Relaxed structures from a DFT study of a Si dangling bond (backed by two O and one Si) near the interface of SiO2 on Si0.75Ge0.25(110) strained to Si

They can include metastable forms and reference structures, such as a clean host or a free molecule. Learned potentials proposed many of the starting structures, and made any amorphous part.

A reaction's end (Ge24H7O73Si128, charge -1), relaxed in HSE06:
232
Lattice="10.8886 0 0 0 11.5491 0 -0.1192 0.8476 31.2664" pbc="T T T"
Si 1.51 4.105 0.539
Si 1.497 0.323 0.64
Si 7.938 2.166 0.643
Si 7.971 6.077 0.621
Si 2.864 6.046 0.684
Si 1.464 7.906 0.673
Si 2.73 9.884 0.724
Si 2.901 2.21 0.772
Si 6.688 4.137 0.843
Si 6.716 8.032 0.845
Si 8.066 9.94 0.817
Si 6.629 0.223 0.863
Si 0.007 0.307 2.516
Si 9.5 2.206 2.46
Si 0.024 4.124 2.451
Si 9.497 6.024 2.457
Ge 0.015 7.952 2.583
Si 9.543 9.93 2.621
Si 4.032 6.049 2.713
Si 3.996 9.909 2.704
Si 5.349 0.255 2.791
Si 4.047 2.187 2.785
Ge 5.41 4.126 2.818
Ge 5.4 7.995 2.797
Si 1.243 0.272 4.545
Si 8.168 2.196 4.466
Si 1.289 4.164 4.485
Si 8.21 6.044 4.489
Si 6.79 0.294 4.62
Ge 2.618 2.203 4.645
Si 2.675 6.047 4.603
Si 1.306 7.943 4.615
Ge 2.652 9.903 4.643
Ge 8.19 9.907 4.602
Si 6.866 4.131 4.664
Si 6.833 7.944 4.672
Si 10.859 0.244 6.509
Ge 9.475 2.169 6.478
Ge -0.012 4.152 6.493
Si 4.09 6.042 6.502
Si 9.505 6.09 6.458
Si -0.018 7.981 6.548
Si 5.471 0.259 6.565
Ge 4.087 2.21 6.588
Si 5.482 4.147 6.558
Si 5.445 7.97 6.569
Si 4.096 9.899 6.564
Si 9.521 9.89 6.577
Ge 8.139 6.063 8.42
Ge 1.357 0.266 8.467
Si 6.804 0.266 8.494
Si 2.712 2.222 8.525
Si 8.138 2.189 8.467
Si 1.346 4.107 8.479
Si 6.788 4.102 8.493
Ge 2.728 6.052 8.471
Si 1.347 7.999 8.469
Si 6.761 8.007 8.52
Si 2.752 9.873 8.497
Si 8.159 9.898 8.493
Si 9.505 2.186 10.388
Si 0.007 4.084 10.411
Si 4.09 6.085 10.426
Ge 9.564 6.065 10.395
Si 0.041 8.024 10.426
Si 9.527 9.898 10.406
Si -0.02 11.818 10.434
Si 4.024 2.201 10.455
Ge 5.43 4.124 10.458
Si 5.44 7.987 10.468
Si 4.048 9.861 10.463
Ge 5.42 11.814 10.453
Si 8.147 2.191 12.312
Si 1.367 11.8 12.348
Si 2.7 2.186 12.382
Si 1.344 4.106 12.351
Si 6.801 4.093 12.41
Ge 2.701 6.072 12.355
Ge 8.149 6.057 12.377
Si 1.322 8.023 12.403
Si 6.753 7.989 12.421
Si 2.732 9.895 12.411
Ge 8.175 9.892 12.378
Si 6.792 11.834 12.416
Ge 9.553 2.221 14.229
Si 4.087 2.175 14.284
Si 5.454 4.079 14.333
Si 0.013 4.174 14.283
Si 9.564 6.1 14.281
Si 9.522 9.821 14.345
Ge 0.016 11.761 14.323
Ge 4.107 6.059 14.353
Si 0.062 7.974 14.386
Si 5.441 8.027 14.381
Si 4.051 9.913 14.388
Si 5.446 11.817 14.352
Si 1.441 4.141 16.148
Si 2.715 2.179 16.169
Si 2.679 6.11 16.248
Ge 8.138 6.088 16.188
Si 8.139 9.887 16.242
Ge 8.245 2.206 16.252
Si 6.79 4.11 16.263
Si 2.663 9.813 16.316
Si 1.397 11.796 16.272
Si 6.824 11.826 16.277
Si 6.717 8.025 16.372
Ge 1.113 7.953 16.573
Si 4.041 2.183 18.08
Si 0.182 4.213 18.094
Si 9.708 2.274 18.168
Si 5.421 4.052 18.188
Si 9.449 5.9 18.153
Si 4.042 5.97 18.158
Si 9.364 10.034 18.23
Si 0.047 11.771 18.203
Si 5.405 11.84 18.16
Si 5.263 7.949 18.32
Si 4.013 9.99 18.267
O 8.392 5.213 19.225
Si 9.748 7.949 19.188
H 3.151 2.173 19.278
O 8.626 2.532 19.397
O 8.356 10.644 19.385
O 1.057 4.351 19.499
O 3.154 5.948 19.549
O 6.282 3.802 19.592
O 0.924 11.595 19.588
O 3.259 10.403 19.695
O 6.103 11.864 19.662
O 5.995 7.697 19.795
Si 7.863 3.867 19.907
H 8.466 7.91 19.964
Si 1.958 5.332 20.42
Si 7.253 11.058 20.449
Si 1.885 10.676 20.507
O 1.324 9.212 20.826
Si 0.327 7.953 20.98
O 1.116 6.536 21.069
O 6.686 9.754 21.236
Si 6.089 8.255 21.293
O 8.191 3.973 21.473
O 7.907 12.034 21.554
O 2.534 4.472 21.651
O 1.979 11.448 21.928
O 4.63 8.315 22.017
O 6.94 7.258 22.274
H 10.55 8.139 22.283
O 3.088 2.087 22.614
O 4.944 3.967 22.629
Si 3.35 3.672 22.748
Si 8.674 4.542 22.882
O 9.111 6.11 22.893
Si 7.631 0.84 23.09
Si 2.062 0.961 23.136
O 6.512 1.975 23.231
O 9.931 3.698 23.422
Si 8.078 7.244 23.435
O 0.669 1.662 23.591
Si 4.458 8.36 23.619
Si 6.048 3.435 23.689
O 8.425 8.826 23.661
O 8.997 1.264 23.813
O 7.355 4.372 23.821
O 7.024 11.11 23.825
O 3.233 9.309 24.021
Si 10.191 2.28 24.16
O 4.088 6.886 24.211
O 2.905 4.058 24.27
O 5.839 8.883 24.292
Si 7.251 9.661 24.436
O 2.633 11.785 24.473
H 0.431 9.147 24.681
O 0.788 10.017 24.855
O 7.842 6.805 25.002
Si 2.377 10.275 24.99
O 5.319 3.385 25.139
Si 3.835 3.847 25.583
Si 3.556 6.742 25.736
O 10.138 2.547 25.77
O 1.959 7.027 25.823
O 7.62 9.876 25.996
O 10.264 7.154 26.14
O 9.065 4.875 26.334
O 3.893 5.281 26.333
Si 8.792 6.463 26.265
O 3.215 2.711 26.531
O 2.861 10.066 26.529
H 6.721 12.232 26.459
O 4.33 7.869 26.581
Si 9.475 3.44 26.946
Si 0.784 7.053 26.929
Si 6.792 10.871 26.987
O 5.319 10.28 27.173
Si 4.067 9.299 27.285
O 8.15 2.798 27.634
O 8.094 7.025 27.607
O 1.377 1.307 27.828
O 0.908 5.762 27.865
O 0.988 8.302 27.916
Si 2.644 2.29 27.965
O 10.49 3.605 28.198
O 7.485 10.88 28.446
O 9.871 12.026 28.569
O 2.173 3.632 28.743
O 9.677 9.43 28.744
O 3.755 1.505 28.841
Si 0.802 4.481 28.818
O 3.87 8.91 28.847
O 7.372 4.95 28.922
Si 7.467 3.355 28.994
Si 7.409 6.547 28.982
Si 0.54 12.12 28.99
O 5.95 2.832 29.084
O 5.905 7.142 29.079
Si 0.35 9.184 29.086
Si 8.93 10.818 29.109
O 1.109 10.613 29.152
Si 4.766 8 29.849
Si 4.81 2.073 29.923
O 8.317 2.928 30.317
O 8.303 6.98 30.275
O 0.658 1.321 30.419
O 0.558 4.896 30.362
O 0.479 8.521 30.548
O 3.775 7.003 30.653
O 8.842 10.921 30.709
O 5.517 0.916 30.799
O 4.001 3.058 30.915
O 5.527 8.999 30.86
H 3.553 10.747 30.85
H 5.592 5.027 30.995

A reaction's end (Ge24H7O73Si128, charge -1), relaxed in HSE06:
232
Lattice="10.8886 0 0 0 11.5491 0 -0.1192 0.8476 31.2664" pbc="T T T"
Si 1.5 4.094 0.546
Si 1.497 0.323 0.64
Si 7.932 2.164 0.65
Si 7.965 6.079 0.631
Si 2.854 6.037 0.685
Si 1.461 7.903 0.655
Si 2.727 9.882 0.723
Si 2.898 2.207 0.785
Si 6.683 4.137 0.846
Si 8.062 9.941 0.809
Si 6.622 0.223 0.861
Si 6.71 8.033 0.852
Si 0 0.304 2.515
Si 9.493 2.202 2.467
Si 0.014 4.121 2.457
Si 9.491 6.022 2.464
Ge 0.01 7.951 2.569
Si 9.534 9.927 2.618
Si 4.021 6.047 2.717
Si 3.987 9.906 2.706
Si 5.343 0.249 2.791
Si 4.046 2.183 2.794
Ge 5.402 4.126 2.82
Ge 5.391 7.993 2.803
Si 1.232 0.268 4.546
Si 8.158 2.192 4.469
Si 1.28 4.161 4.488
Si 8.201 6.042 4.493
Si 6.782 0.289 4.62
Ge 2.608 2.199 4.648
Si 2.664 6.045 4.606
Si 1.295 7.941 4.607
Ge 2.642 9.9 4.644
Ge 8.182 9.903 4.602
Si 6.858 4.129 4.665
Si 6.824 7.941 4.677
Si 10.848 0.24 6.511
Ge 9.463 2.166 6.482
Ge -0.023 4.149 6.494
Si 4.08 6.039 6.503
Si 9.494 6.088 6.462
Si 10.86 7.978 6.541
Si 5.458 0.254 6.561
Ge 4.075 2.205 6.591
Si 5.47 4.143 6.556
Si 5.433 7.967 6.573
Si 4.083 9.895 6.566
Si 9.509 9.886 6.578
Ge 8.123 6.059 8.421
Ge 1.343 0.262 8.471
Si 6.791 0.261 8.489
Si 2.699 2.218 8.529
Si 8.124 2.185 8.468
Si 1.333 4.103 8.48
Si 6.773 4.097 8.49
Ge 2.716 6.048 8.471
Si 1.336 7.994 8.46
Si 6.747 8.003 8.525
Si 2.739 9.868 8.499
Si 8.145 9.894 8.494
Si 9.488 2.181 10.392
Si -0.011 4.079 10.409
Si 4.076 6.082 10.427
Ge 9.547 6.059 10.395
Si 0.024 8.017 10.412
Si 9.513 9.893 10.406
Si -0.036 11.813 10.438
Ge 5.403 11.81 10.442
Si 4.008 2.197 10.46
Ge 5.415 4.12 10.454
Si 5.43 7.982 10.478
Si 4.034 9.855 10.466
Si 8.132 2.186 12.317
Si 1.322 4.097 12.35
Si 2.679 2.18 12.387
Si 6.784 4.089 12.404
Ge 8.138 6.048 12.383
Ge 2.679 6.063 12.351
Si 1.307 8.019 12.383
Si 6.742 7.985 12.435
Si 2.711 9.893 12.412
Ge 8.163 9.892 12.38
Si 1.346 11.796 12.356
Si 6.776 11.827 12.398
Ge 9.528 2.211 14.243
Si 4.071 2.163 14.282
Si 5.431 4.069 14.321
Si 0.008 4.152 14.291
Ge 4.096 6.062 14.339
Si 9.537 6.07 14.301
Si -0.009 7.975 14.331
Ge 0.014 11.767 14.344
Si 5.426 11.812 14.324
Si 5.429 8.028 14.397
Si 9.489 9.844 14.363
Si 4.03 9.909 14.387
Si 1.46 4.088 16.143
Si 2.778 2.16 16.221
Si 6.768 4.093 16.24
Ge 8.102 6.067 16.205
Si 6.787 11.813 16.244
Ge 8.224 2.188 16.271
Si 2.693 6.045 16.254
Si 8.102 9.886 16.261
Si 1.371 11.835 16.321
Ge 1.23 7.962 16.395
Si 6.691 8.016 16.396
Si 2.684 9.887 16.353
Si 0.199 4.201 18.068
Si 9.564 5.968 18.054
Si 4.116 2.178 18.157
Si 9.71 2.3 18.181
Si 5.452 4.096 18.188
Si 4.017 5.964 18.18
Si 9.45 9.927 18.163
Si -0.007 11.771 18.249
Si 5.449 11.798 18.175
Si 5.225 7.943 18.348
Si 3.987 9.989 18.343
Si 10.748 7.965 18.421
H 3.194 2.171 19.33
O 8.618 5.405 19.294
O 8.659 2.681 19.397
O 6.398 4.039 19.542
O 1.029 4.375 19.492
O 8.524 10.247 19.494
O 6.369 11.757 19.54
O 3.138 5.923 19.559
O 0.844 11.509 19.633
O 3.175 10.356 19.735
O 5.934 7.655 19.823
Si 7.973 4.062 19.899
H 8.115 7.654 19.874
H 8.684 7.853 20.318
Si 1.922 5.348 20.446
Si 7.405 10.899 20.429
Si 1.814 10.627 20.593
Si 0.199 7.945 20.892
O 1.115 6.553 21.106
O 1.279 9.208 21.084
O 6.663 9.717 21.248
Si 6.077 8.215 21.324
O 8.231 4.106 21.473
O 8.044 11.918 21.509
O 2.516 4.438 21.64
O 1.967 11.508 21.943
O 4.619 8.295 22.035
O 6.939 7.245 22.319
O 4.961 3.986 22.586
O 3.139 2.093 22.666
Si 3.369 3.688 22.743
Si 8.702 4.598 22.912
Si 7.689 0.834 23.007
O 6.598 2.01 23.045
O 9.152 6.155 22.977
Si 2.083 0.988 23.169
O 9.945 3.719 23.426
Si 8.1 7.289 23.462
O 0.702 1.706 23.629
Si 6.083 3.421 23.613
Si 4.453 8.368 23.635
O 8.416 8.88 23.664
O 9.035 1.265 23.767
O 7.368 4.376 23.821
O 7.018 11.163 23.789
O 3.223 9.314 24.025
Si 10.199 2.301 24.159
O 4.119 6.893 24.232
H 0.393 9.551 24.211
O 2.946 4.095 24.267
O 5.824 8.937 24.295
Si 7.235 9.717 24.424
O 2.619 11.77 24.494
O 7.835 6.859 25.029
O 0.806 9.87 25.014
Si 2.375 10.258 25.019
O 5.341 3.289 25.058
Si 3.896 3.825 25.556
O 10.107 2.552 25.769
Si 3.599 6.71 25.755
O 1.998 6.943 25.858
O 7.606 9.95 25.981
O 10.274 7.134 26.146
O 9.029 4.882 26.336
O 4.012 5.251 26.319
Si 8.793 6.479 26.275
O 3.248 2.711 26.515
H 6.638 12.265 26.491
O 4.34 7.857 26.606
O 2.879 10.071 26.551
Si 9.458 3.452 26.944
Si 0.796 7.061 26.922
Si 6.771 10.902 27.002
O 5.329 10.255 27.23
Si 4.069 9.284 27.309
O 8.143 2.802 27.647
O 8.105 7.039 27.627
O 1.386 1.325 27.817
Si 2.654 2.31 27.946
O 0.884 5.807 27.921
O 1.007 8.331 27.886
O 10.489 3.618 28.185
O 7.497 10.918 28.445
O 9.883 12.047 28.576
O 2.176 3.656 28.711
O 9.688 9.45 28.733
O 3.755 1.525 28.839
Si 0.796 4.491 28.817
O 7.39 4.958 28.946
O 3.853 8.889 28.869
Si 7.47 3.363 29.007
Si 7.419 6.556 28.995
Si 0.555 12.136 28.982
O 5.948 2.854 29.103
O 5.911 7.139 29.098
Si 0.364 9.199 29.061
O 1.121 10.629 29.146
Si 8.942 10.835 29.104
Si 4.804 2.087 29.927
Si 4.762 7.987 29.863
O 8.318 2.925 30.329
O 8.308 6.992 30.293
O 0.677 1.335 30.414
O 0.551 4.859 30.376
O 0.491 8.527 30.523
O 3.781 6.981 30.669
O 8.846 10.921 30.709
O 5.507 0.924 30.8
O 3.991 3.065 30.924
O 5.513 8.994 30.875
H 3.557 10.752 30.856
H 5.587 5.024 30.999
